Relaxed point defects in Bi3Ga5O12 (Ia-3d)

Each is one defect in a periodic cell, named by the atoms that it adds and removes. Nearby atoms may have rearranged, and its site needn't be the most stable one. Unless it was free, the lattice is the bulk crystal's, which may come from another functional.

F in place of one O atom (Bi12FGa20O47, charge +1), loosely relaxed in r2SCAN:
80
Lattice="6.267 6.267 -6.267 6.267 6.267 6.267 6.267 -6.267 -6.267" pbc="T T T"
O 12.142 0.664 -10.704
Ga 10.959 0 -9.444
Ga 9.413 3.118 -9.401
O 13.826 2.489 -9.02
O 9.793 1.268 -8.743
Ga 12.541 3.111 -7.832
O 8.754 3.525 -7.551
O 8.138 -0.368 -6.912
O 6.922 -4.42 -6.665
O 13.163 4.424 -6.658
O 11.915 1.831 -6.626
Ga 9.423 -1.554 -6.269
Bi 9.401 1.576 -6.269
Ga 9.409 4.708 -6.277
Bi 15.682 4.67 -6.219
O 6.923 1.845 -5.871
O 10.722 -0.369 -5.627
O 8.116 5.877 -5.625
O 14.382 6.648 -5.617
O 8.769 -2.728 -4.984
O 15.008 2.746 -4.984
O 10.074 3.545 -4.982
Bi 6.265 -3.138 -4.707
Ga 6.263 3.132 -4.704
Bi 12.468 3.308 -4.702
O 6.647 -0.653 -4.419
F 13.088 0.581 -4.407
O 12.132 5.6 -4.425
O 9.03 1.273 -3.775
O 16.039 4.989 -3.813
O 9.793 7.539 -3.793
O 4.98 2.48 -3.52
O 7.558 3.776 -3.533
O 13.813 8.754 -3.521
Bi 4.728 0.009 -3.158
Bi 7.847 6.25 -3.183
Ga 7.821 0.007 -3.15
Bi 10.883 -0.021 -3.063
Ga 9.405 3.134 -3.128
Ga 15.654 3.137 -3.137
Ga 10.966 6.268 -3.122
Bi 14.111 6.288 -3.119
Ga 9.408 9.388 -3.137
O 11.265 2.481 -2.762
O 13.808 3.815 -2.753
O 4.995 -2.5 -2.746
O 9.047 -1.246 -2.506
O 2.741 1.286 -2.47
O 9.788 4.986 -2.475
O 6.655 0.663 -1.866
O 5.871 5.584 -1.922
O 12.15 6.924 -1.854
Bi 6.265 3.122 -1.584
Ga 12.54 3.132 -1.571
Bi 12.517 9.363 -1.568
O 8.748 2.744 -1.286
O 3.783 3.527 -1.29
O 10.044 9.007 -1.281
O 4.414 -0.37 -0.661
O 10.672 0.383 -0.695
O 8.102 6.643 -0.653
O 11.883 4.418 -0.396
Ga 6.238 6.235 -0.136
Ga 6.267 0.026 -0.018
Ga 12.529 0.005 0.003
Bi 3.146 1.587 0.013
Ga 9.391 1.561 -0.006
Bi 9.406 4.696 -0.016
Ga 12.534 6.263 -0.004
Ga 9.381 7.827 0.001
O 5.62 1.864 0.388
O 6.903 4.444 0.384
O 11.865 10.686 0.395
O 10.673 6.652 0.646
O 10.056 2.731 1.277
Ga 6.267 3.154 1.565
O 9.023 4.967 2.488
O 4.986 3.786 2.76
Ga 7.916 6.178 3.289
O 6.63 5.599 4.425

F in place of one O atom (Bi12FGa20O47, charge -1), loosely relaxed in r2SCAN:
80
Lattice="6.267 6.267 -6.267 6.267 6.267 6.267 6.267 -6.267 -6.267" pbc="T T T"
O 12.117 0.7 -10.684
Ga 10.946 0.023 -9.428
Ga 15.636 3.15 -9.381
O 13.77 2.438 -9.045
O 9.759 1.292 -8.773
Ga 12.531 3.135 -7.849
O 8.761 3.475 -7.507
O 8.14 -0.391 -6.894
O 6.939 -4.417 -6.657
O 11.897 1.837 -6.678
O 13.099 4.414 -6.619
Ga 9.389 4.716 -6.286
Bi 15.67 4.69 -6.331
Ga 9.45 -1.542 -6.24
Bi 9.371 1.563 -6.209
Ga 6.244 6.238 -6.191
O 6.902 1.828 -5.86
O 10.781 -0.373 -5.622
O 8.129 5.878 -5.59
O 14.351 6.684 -5.583
O 8.766 -2.728 -4.98
O 15.082 2.857 -5.021
O 10.072 3.541 -4.996
Bi 6.246 -3.105 -4.685
Ga 6.23 3.085 -4.678
Bi 12.459 3.276 -4.711
O 6.632 -0.658 -4.425
O 12.106 5.589 -4.427
O 8.951 1.305 -3.853
O 9.788 7.552 -3.755
O 16.005 5.019 -3.735
O 4.958 2.471 -3.474
O 7.531 3.733 -3.519
O 13.784 8.794 -3.499
Bi 7.854 6.266 -3.174
Bi 4.591 0.002 -3.141
Ga 7.844 -0.016 -3.14
Bi 11.143 0.021 -3.09
Ga 9.371 3.098 -3.134
Ga 15.637 3.155 -3.137
Ga 10.954 6.257 -3.109
Bi 14.12 6.288 -3.115
O 13.777 3.809 -2.751
O 4.972 -2.477 -2.747
O 11.208 2.505 -2.735
O 2.698 1.291 -2.489
O 9.778 4.95 -2.507
O 8.778 -1.407 -2.391
O 5.857 5.58 -1.929
O 6.666 0.687 -1.846
O 12.129 6.863 -1.826
Bi 6.274 3.07 -1.58
Ga 12.519 3.115 -1.566
Bi 12.516 9.424 -1.54
O 8.737 2.739 -1.263
O 3.757 3.521 -1.27
O 10.006 9.017 -1.266
O 8.179 6.625 -0.922
O 4.395 -0.362 -0.669
O 10.717 0.442 -0.581
O 11.849 4.406 -0.396
Ga 6.279 6.259 -0.189
Ga 6.257 0.039 -0.013
Bi 3.088 1.597 -0.023
Ga 9.392 1.566 0.033
Bi 9.384 4.699 -0.032
Ga 12.51 6.256 0.016
Ga 9.308 7.819 0.003
O 5.605 1.878 0.411
O 6.93 4.46 0.381
O 11.792 10.653 0.486
O 10.618 6.661 0.67
O 10.012 2.789 1.295
F 7.411 7.057 1.271
Ga 6.255 3.185 1.571
O 8.955 5.023 2.586
O 4.976 3.795 2.775
Ga 9.365 3.164 3.148
Ga 7.641 6.304 3.178
O 6.708 5.409 4.66

F in place of one O atom (Bi12FGa20O47, atomic moments summing to 0.8 μB), loosely relaxed in r2SCAN:
80
Lattice="6.267 6.267 -6.267 6.267 6.267 6.267 6.267 -6.267 -6.267" pbc="T T T"
O 12.119 0.683 -10.696
Ga 10.943 0.008 -9.44
O 13.8 2.494 -9.029
O 9.765 1.28 -8.77
Ga 12.517 3.136 -7.847
O 8.767 3.499 -7.526
O 8.13 -0.386 -6.916
O 6.929 -4.423 -6.66
O 11.865 1.843 -6.689
O 13.134 4.424 -6.652
Ga 12.5 -0.014 -6.439
Ga 9.426 -1.547 -6.258
Ga 9.393 4.718 -6.277
Bi 9.396 1.568 -6.244
Bi 15.669 4.668 -6.249
Ga 6.261 6.252 -6.216
O 6.911 1.834 -5.854
O 10.736 -0.373 -5.634
O 8.124 5.877 -5.575
O 14.367 6.666 -5.603
O 8.764 -2.73 -4.984
O 15.038 2.771 -5.005
O 10.063 3.547 -4.987
Bi 6.259 -3.117 -4.696
F 13.263 0.737 -4.724
Ga 6.24 3.109 -4.688
Bi 12.452 3.285 -4.719
O 6.648 -0.657 -4.417
O 12.11 5.598 -4.428
O 9.014 1.286 -3.803
O 16.019 4.993 -3.785
O 9.785 7.554 -3.766
O 4.962 2.47 -3.499
O 7.535 3.763 -3.524
O 13.793 8.774 -3.511
Bi 7.85 6.272 -3.161
Ga 9.39 -3.116 -3.123
Bi 4.657 0.002 -3.146
Ga 7.838 -0.003 -3.142
Ga 9.372 3.13 -3.132
Ga 15.636 3.133 -3.137
Ga 10.957 6.269 -3.116
Bi 14.106 6.288 -3.114
Bi 11 0.036 -3.045
O 4.97 -2.478 -2.759
O 13.788 3.803 -2.76
O 11.221 2.526 -2.746
O 2.717 1.279 -2.469
O 9.766 4.986 -2.492
O 8.967 -1.298 -2.449
O 6.655 0.672 -1.863
O 5.849 5.576 -1.926
O 12.14 6.886 -1.841
Bi 6.261 3.104 -1.577
Ga 12.531 3.12 -1.569
Bi 12.521 9.397 -1.55
O 8.736 2.746 -1.276
O 3.762 3.521 -1.281
O 10.03 9.014 -1.272
O 8.116 6.648 -0.76
O 4.403 -0.367 -0.665
O 10.702 0.417 -0.658
O 11.866 4.407 -0.393
Ga 6.264 0.032 -0.019
Bi 3.124 1.592 -0.004
Ga 9.385 1.56 0.004
Bi 9.382 4.701 -0.003
Ga 12.525 6.257 0.007
Ga 9.364 7.818 -0.011
O 5.61 1.87 0.402
O 6.906 4.45 0.376
O 11.813 10.672 0.452
O 10.652 6.649 0.654
O 10.022 2.762 1.278
Ga 6.255 3.175 1.57
O 8.963 5.008 2.533
O 4.982 3.794 2.774
Ga 9.379 3.15 3.138
Ga 7.748 6.25 3.252
O 6.697 5.449 4.587

F in place of one O atom (Bi12FGa20O47, charge +1), relaxed in HSE06:
80
Lattice="6.267 6.267 -6.267 6.267 6.267 6.267 6.267 -6.267 -6.267" pbc="T T T"
O 12.141 0.664 -10.708
Ga 10.96 0.005 -9.45
Ga 9.412 3.123 -9.401
O 13.824 2.505 -9.029
O 9.782 1.26 -8.755
Ga 12.543 3.109 -7.834
O 8.77 3.516 -7.541
O 8.142 -0.362 -6.915
O 6.92 -4.414 -6.666
O 11.906 1.828 -6.644
O 13.147 4.413 -6.646
Ga 12.491 -0.036 -6.428
Ga 6.266 -6.262 -6.265
Ga 9.42 -1.555 -6.274
Bi 9.412 1.564 -6.279
Ga 9.413 4.707 -6.278
Bi 15.695 4.66 -6.19
O 6.913 1.848 -5.876
O 10.71 -0.362 -5.656
O 8.123 5.871 -5.617
O 14.383 6.647 -5.616
O 8.78 -2.738 -4.998
O 15.056 2.763 -4.992
O 10.083 3.548 -4.983
Bi 6.261 -3.143 -4.707
Ga 6.262 3.129 -4.705
Bi 12.439 3.317 -4.698
O 6.646 -0.64 -4.411
F 13.094 0.592 -4.375
O 12.126 5.587 -4.412
O 9.043 1.271 -3.761
O 16.039 4.997 -3.812
O 9.789 7.53 -3.79
O 4.994 2.476 -3.511
O 7.556 3.772 -3.535
O 13.803 8.762 -3.513
Bi 4.726 0.008 -3.163
Ga 7.826 0.011 -3.151
Bi 7.852 6.245 -3.199
Ga 9.403 3.138 -3.12
Ga 15.653 3.13 -3.134
Ga 10.962 6.27 -3.118
Bi 14.12 6.289 -3.117
Ga 9.408 9.389 -3.141
Bi 10.878 -0.009 -3.039
O 5.005 -2.512 -2.758
O 11.26 2.513 -2.753
O 13.805 3.81 -2.757
O 9.059 -1.232 -2.525
O 2.75 1.276 -2.466
O 9.774 5 -2.477
O 6.653 0.654 -1.873
O 5.873 5.584 -1.939
O 12.152 6.923 -1.862
Bi 6.265 3.117 -1.583
Ga 12.543 3.139 -1.568
Bi 12.51 9.359 -1.574
O 8.746 2.75 -1.278
O 3.778 3.518 -1.287
O 10.037 9.009 -1.277
O 4.412 -0.37 -0.653
O 10.671 0.394 -0.71
O 8.102 6.638 -0.643
O 11.888 4.42 -0.391
Ga 6.272 0.022 -0.022
Bi 3.155 1.586 0.007
Ga 9.387 1.56 -0.007
Bi 9.393 4.702 -0.01
Ga 12.532 6.264 -0.002
Ga 9.38 7.823 -0.002
O 5.626 1.863 0.386
O 6.888 4.438 0.373
O 11.855 10.682 0.403
O 10.665 6.643 0.641
O 10.05 2.734 1.269
Ga 6.265 3.156 1.564
O 9.025 4.97 2.503
O 4.992 3.77 2.769
Ga 7.915 6.177 3.302
O 6.638 5.596 4.438

F in place of one O atom (Bi12FGa20O47, charge -1), relaxed in HSE06:
80
Lattice="6.267 6.267 -6.267 6.267 6.267 6.267 6.267 -6.267 -6.267" pbc="T T T"
O 12.12 0.702 -10.681
Ga 10.954 0.027 -9.426
O 13.761 2.439 -9.054
O 9.745 1.286 -8.801
Ga 12.528 3.126 -7.849
O 8.753 3.477 -7.5
O 8.151 -0.387 -6.888
O 6.943 -4.408 -6.663
O 11.9 1.842 -6.677
O 13.081 4.41 -6.621
Ga 9.389 4.72 -6.29
Bi 15.675 4.681 -6.338
Ga 9.452 -1.547 -6.242
Bi 9.352 1.561 -6.181
Ga 6.239 6.238 -6.182
O 6.903 1.826 -5.856
O 10.768 -0.369 -5.625
O 8.132 5.881 -5.602
O 14.349 6.683 -5.582
O 8.781 -2.734 -4.983
O 15.106 2.858 -5.029
O 10.069 3.543 -5.003
Bi 6.24 -3.102 -4.685
Ga 6.231 3.08 -4.673
Bi 12.436 3.297 -4.718
O 6.635 -0.663 -4.423
O 12.091 5.582 -4.428
O 8.94 1.305 -3.863
O 16.004 5.027 -3.713
O 9.786 7.544 -3.731
O 4.962 2.474 -3.466
O 7.524 3.713 -3.507
O 13.779 8.809 -3.497
Bi 7.868 6.288 -3.161
Ga 9.374 -3.11 -3.116
Bi 4.584 0.002 -3.142
Ga 7.848 -0.018 -3.143
Bi 11.178 0.015 -3.099
Ga 9.368 3.092 -3.13
Ga 15.633 3.156 -3.142
Ga 10.959 6.254 -3.101
Bi 14.131 6.286 -3.116
O 4.979 -2.494 -2.759
O 13.77 3.806 -2.758
O 11.21 2.5 -2.738
O 2.692 1.279 -2.5
O 9.776 4.951 -2.504
O 8.771 -1.408 -2.392
O 6.677 0.692 -1.851
O 5.866 5.603 -1.928
O 12.132 6.852 -1.824
Bi 6.283 3.056 -1.586
Ga 12.519 3.117 -1.573
Bi 12.531 9.434 -1.543
O 8.745 2.737 -1.253
O 3.739 3.509 -1.264
O 10.004 9.032 -1.263
O 8.199 6.638 -0.919
O 4.39 -0.36 -0.679
O 10.71 0.433 -0.557
O 11.847 4.398 -0.398
Ga 6.271 6.263 -0.184
Bi 9.386 4.695 -0.054
Ga 6.255 0.044 -0.017
Bi 3.069 1.598 -0.037
Ga 9.391 1.562 0.044
Ga 12.513 6.253 0.014
Ga 9.326 7.823 0.003
O 5.615 1.882 0.409
O 6.927 4.456 0.373
O 11.797 10.639 0.487
O 10.616 6.656 0.672
O 10.003 2.803 1.285
F 7.401 7.042 1.277
Ga 6.259 3.188 1.566
O 8.961 5.034 2.614
O 4.991 3.8 2.778
Ga 9.363 3.165 3.151
Ga 7.642 6.298 3.171
O 6.687 5.418 4.654

F in place of one O atom (Bi12FGa20O47, atomic moments summing to 0.7 μB), loosely relaxed in HSE06:
80
Lattice="6.267 6.267 -6.267 6.267 6.267 6.267 6.267 -6.267 -6.267" pbc="T T T"
O 12.125 0.701 -10.697
Ga 10.951 0.013 -9.445
Ga 9.409 3.122 -9.378
O 13.79 2.414 -9.031
O 9.766 1.267 -8.755
Ga 12.555 3.104 -7.823
O 8.775 3.505 -7.528
O 8.129 -0.363 -6.907
O 6.919 -4.391 -6.665
O 11.928 1.821 -6.633
O 13.112 4.389 -6.6
Ga 9.403 -1.569 -6.282
Ga 9.395 4.713 -6.273
Bi 15.646 4.685 -6.346
Bi 9.365 1.561 -6.247
O 6.919 1.855 -5.884
O 10.703 -0.392 -5.678
O 8.102 5.892 -5.67
O 14.357 6.654 -5.605
O 8.752 -2.732 -4.995
O 15.023 2.782 -5.004
O 10.052 3.553 -4.967
Bi 6.23 -3.155 -4.683
Ga 6.251 3.142 -4.729
Bi 12.403 3.228 -4.687
O 6.632 -0.608 -4.405
O 12.103 5.591 -4.395
O 9.006 1.272 -3.77
O 16.007 5.017 -3.762
O 9.762 7.537 -3.762
O 4.981 2.485 -3.533
O 7.529 3.73 -3.52
O 13.796 8.793 -3.514
Ga 9.395 -3.118 -3.155
Bi 4.753 0.023 -3.164
Bi 10.978 0.185 -3.154
Ga 15.643 3.147 -3.159
Ga 7.842 -0.028 -3.121
Ga 9.356 3.17 -3.102
Bi 7.847 6.333 -3.129
Ga 10.951 6.28 -3.106
Bi 14.115 6.252 -3.142
O 13.781 3.815 -2.75
O 5.024 -2.519 -2.745
O 11.168 2.589 -2.632
O 2.755 1.288 -2.451
O 8.823 -1.397 -2.407
O 9.754 5.018 -2.449
O 6.652 0.663 -1.859
O 5.869 5.596 -1.939
O 12.124 6.951 -1.844
Bi 6.28 3.091 -1.598
Bi 12.473 9.383 -1.623
Ga 12.531 3.182 -1.538
O 3.741 3.506 -1.295
O 10.032 9.011 -1.27
O 8.694 2.757 -1.244
O 4.401 -0.371 -0.65
O 8.115 6.651 -0.732
O 10.67 0.426 -0.631
O 11.867 4.453 -0.364
Ga 6.221 6.22 -0.157
Ga 6.241 0.016 0.005
Ga 12.506 0.007 0.004
Bi 3.105 1.588 -0.031
Ga 9.374 1.567 0.021
Bi 9.397 4.704 -0.01
Ga 12.519 6.289 0.005
Ga 9.359 7.834 0.011
O 5.617 1.857 0.378
O 6.893 4.435 0.365
O 11.853 10.699 0.392
O 10.642 6.66 0.66
O 10.046 2.756 1.28
Ga 6.256 3.146 1.545
F 7.136 6.801 1.72
O 9.077 4.957 2.532
O 4.982 3.722 2.753
Ga 7.95 6.171 3.292
O 6.627 5.63 4.389

One Ga vacancy (Bi12Ga19O48, net moment 1 μB), relaxed in r2SCAN:
79
Lattice="6.267 6.267 -6.267 6.267 6.267 6.267 6.267 -6.267 6.267" pbc="T T T"
Ga 6.28 6.259 -6.25
O 7.549 3.91 -3.581
Ga 9.393 3.168 -3.122
Bi 7.966 6.118 -3.052
O 9.612 4.872 -2.309
O 5.991 5.709 -1.94
Bi 6.293 3.114 -1.527
O 3.784 3.535 -1.291
O 10.019 8.981 -1.346
O 8.665 2.664 -1.246
O 8.124 6.629 -0.659
O 11.849 4.429 -0.399
Bi 3.078 1.52 -0.155
Bi 9.487 4.696 -0.122
Ga 6.255 6.247 -0.011
Ga 12.548 6.286 0.035
Ga 9.381 7.835 -0.045
Ga 9.329 1.561 0.064
O 5.697 1.9 0.274
O 6.839 4.417 0.378
O 11.822 10.736 0.435
O 1.872 -0.377 0.559
O 8.072 0.332 0.64
O 10.673 6.683 0.616
O 10.05 2.682 1.334
Bi 12.48 3.023 1.602
Ga 6.236 3.126 1.559
Ga 12.505 9.464 1.583
O 5.554 -0.302 1.787
O 12.147 0.688 1.836
O 12.926 5.633 1.841
O 4.42 0.327 2.012
O 9.829 -1.293 2.456
O 8.997 4.986 2.582
O 11.215 8.741 2.705
O 7.506 2.485 2.751
O 4.928 3.614 2.766
Bi 10.94 6.269 3.048
Ga 9.418 -3.099 3.142
Ga 10.968 0.029 3.109
Ga 14.075 6.35 3.085
Ga 9.365 3.123 3.154
Ga 15.573 3.402 3.197
Ga 7.822 6.259 3.16
Bi 7.7 0.038 3.326
O 7.547 -2.489 3.523
O 13.854 2.587 3.528
O 11.257 3.714 3.506
O 9.705 1.213 3.781
O 15.255 5.14 3.825
O 8.994 7.573 3.803
O 12.886 6.957 4.35
O 6.594 5.723 4.414
O 6.059 0.784 4.554
Ga 6.27 -3.099 4.71
Bi 6.145 2.976 4.67
Ga 12.544 3.169 4.71
O 8.801 3.473 5.007
O 10.661 5.893 5.51
O 8.125 -0.452 5.64
O 16.92 6.684 5.652
O 6.941 -4.4 5.858
O 11.97 1.864 5.902
O 13.096 4.435 5.941
Ga 12.531 6.295 6.135
Ga 9.433 4.695 6.243
Ga 9.444 -1.587 6.309
Bi 9.329 1.606 6.336
Bi 15.712 4.758 6.425
O 6.974 1.883 6.785
O 10.702 -0.377 6.885
O 14.975 2.711 7.542
O 8.826 -2.79 7.594
O 10.048 3.537 7.557
Bi 12.613 2.978 7.807
O 12.952 0.696 8.121
O 9.002 1.359 8.764
Bi 10.967 0.141 9.55
O 11.235 2.448 9.849
